Relaxed surfaces of SmLiSi (P4/nmm)

Miller indices refer to the conventional cell with roughly a = 4.3 Å, c = 6.7 Å. A slab's termination, or an adsorbate's site, needn't be the most stable one. Unless it was free, the lattice is the bulk crystal's, which may come from another functional.

A (001) slab (4 Li, 4 Si and 4 Sm atoms), relaxed in RPBE:
12
Lattice="4.2924 0 0 0 4.2924 0 0 0 27.058" pbc="T T F"
Sm 1.073 1.073 7.948
Si 3.219 3.219 8.42
Li 3.219 1.073 10.088
Li 1.073 3.219 10.088
Si 1.073 1.073 11.683
Sm 3.219 3.219 12.336
Sm 1.073 1.073 14.722
Si 3.219 3.219 15.375
Li 3.219 1.073 16.97
Li 1.073 3.219 16.97
Si 1.073 1.073 18.638
Sm 3.219 3.219 19.11

A (001) slab with H added as an adsorbate (1 H, 8 Li, 8 Si and 8 Sm atoms), relaxed in RPBE with the first 12 atoms held:
25
Lattice="4.2924 4.2924 0 -4.2924 4.2924 0 0 0 27.058" pbc="T T F"
Sm 1.073 1.073 6.698
Sm 1.073 5.365 6.698
Si -1.073 3.219 7.17
Si 3.219 3.219 7.17
Li -1.073 1.073 8.838
Li -3.219 3.219 8.838
Li 1.073 3.219 8.838
Li -1.073 5.365 8.838
Si 1.073 1.073 10.433
Si 1.073 5.365 10.433
Sm -1.073 3.219 11.086
Sm 3.219 3.219 11.086
Sm -3.205 5.365 13.439
Sm 1.063 5.365 13.408
Si -1.066 3.207 14.159
Si 3.226 3.231 14.159
Li -1.029 5.365 15.625
Li 1.067 3.239 15.685
Li 3.12 5.365 15.672
Li 1.067 7.492 15.685
Si 0.996 1.073 17.315
Si 1.044 5.365 17.387
Sm -1.11 3.27 17.782
Sm -1.11 7.46 17.782
H -2.163 5.365 18.489

A (001) slab with H added as an adsorbate (1 H, 8 Li, 8 Si and 8 Sm atoms), relaxed in RPBE with the first 12 atoms held:
25
Lattice="4.2924 4.2924 0 -4.2924 4.2924 0 0 0 27.058" pbc="T T F"
Sm 1.073 1.073 6.698
Sm 1.073 5.365 6.698
Si -1.073 3.219 7.17
Si 3.219 3.219 7.17
Li -1.073 1.073 8.838
Li -3.219 3.219 8.838
Li 1.073 3.219 8.838
Li -1.073 5.365 8.838
Si 1.073 1.073 10.433
Si 1.073 5.365 10.433
Sm -1.073 3.219 11.086
Sm 3.219 3.219 11.086
Sm 1.064 1.064 13.421
Sm 1.082 5.374 13.406
Si -1.066 3.226 14.157
Si 3.208 3.208 14.192
Li -1.105 1.104 15.662
Li -3.188 3.188 15.662
Li 1.063 3.296 15.684
Li -0.996 5.355 15.684
Si 1.108 1.108 17.249
Si 1.113 5.405 17.43
Sm 3.273 3.273 17.732
Sm -1.057 3.235 17.801
H 0.592 0.592 18.676

A (001) slab with H added as an adsorbate (1 H, 8 Li, 8 Si and 8 Sm atoms), relaxed in RPBE with the first 12 atoms held:
25
Lattice="4.2924 4.2924 0 -4.2924 4.2924 0 0 0 27.058" pbc="T T F"
Sm 1.073 1.073 6.698
Sm 1.073 5.365 6.698
Si -1.073 3.219 7.17
Si 3.219 3.219 7.17
Li -1.073 1.073 8.838
Li -3.219 3.219 8.838
Li 1.073 3.219 8.838
Li -1.073 5.365 8.838
Si 1.073 1.073 10.433
Si 1.073 5.365 10.433
Sm -1.073 3.219 11.086
Sm 3.219 3.219 11.086
Sm 1.073 1.073 13.411
Sm 1.073 5.365 13.406
Si -1.073 3.219 14.179
Si 3.219 3.219 14.179
Li 1.073 3.278 15.681
Li -1.015 5.365 15.681
Li 3.161 5.365 15.681
Li 1.073 7.453 15.681
Si 1.073 1.073 17.211
Si 1.073 5.365 17.462
Sm -1.073 3.219 17.766
Sm 3.219 3.219 17.766
H 1.073 1.073 18.793

A (001) slab with CO added as an adsorbate (1 C, 8 Li, 1 O, 8 Si and 8 Sm atoms), relaxed in RPBE with the first 12 atoms held:
26
Lattice="4.2924 4.2924 0 -4.2924 4.2924 0 0 0 27.058" pbc="T T F"
Sm 1.073 1.073 6.698
Sm 1.073 5.365 6.698
Si -1.073 3.219 7.17
Si 3.219 3.219 7.17
Li -1.073 1.073 8.838
Li -3.219 3.219 8.838
Li 1.073 3.219 8.838
Li -1.073 5.365 8.838
Si 1.073 1.073 10.433
Si 1.073 5.365 10.433
Sm -1.073 3.219 11.086
Sm 3.219 3.219 11.086
Sm 1.076 1.078 13.494
Sm 1.076 5.36 13.488
Si -1.082 3.216 14.114
Si -1.066 7.51 14.11
Li 1.065 3.221 15.757
Li -1.07 5.353 15.762
Li 3.213 5.363 15.776
Li 1.066 7.503 15.76
Si -3.215 5.358 17.403
Si 1.069 5.365 17.415
Sm -1.065 3.217 18.049
Sm 3.171 3.191 18.027
C 1.246 2.914 19.53
O 0.245 2.922 20.205

A (001) slab with CO added as an adsorbate (1 C, 8 Li, 1 O, 8 Si and 8 Sm atoms), relaxed in RPBE with the first 12 atoms held:
26
Lattice="4.2924 4.2924 0 -4.2924 4.2924 0 0 0 27.058" pbc="T T F"
Sm 1.073 1.073 6.698
Sm 1.073 5.365 6.698
Si -1.073 3.219 7.17
Si 3.219 3.219 7.17
Li -1.073 1.073 8.838
Li -3.219 3.219 8.838
Li 1.073 3.219 8.838
Li -1.073 5.365 8.838
Si 1.073 1.073 10.433
Si 1.073 5.365 10.433
Sm -1.073 3.219 11.086
Sm 3.219 3.219 11.086
Sm 1.065 5.357 13.431
Sm 1.076 1.076 13.591
Si 3.214 3.214 14.02
Si -1.056 3.236 14.246
Li 1.236 3.319 15.847
Li 3.113 5.268 15.778
Li -0.974 5.528 15.847
Li 0.976 7.406 15.778
Si 1.04 1.04 17.04
Si 1.11 5.402 17.607
Sm -1.051 3.242 17.904
Sm 3.446 3.446 18.474
C 0.894 0.894 19.102
O 1.652 1.652 19.769
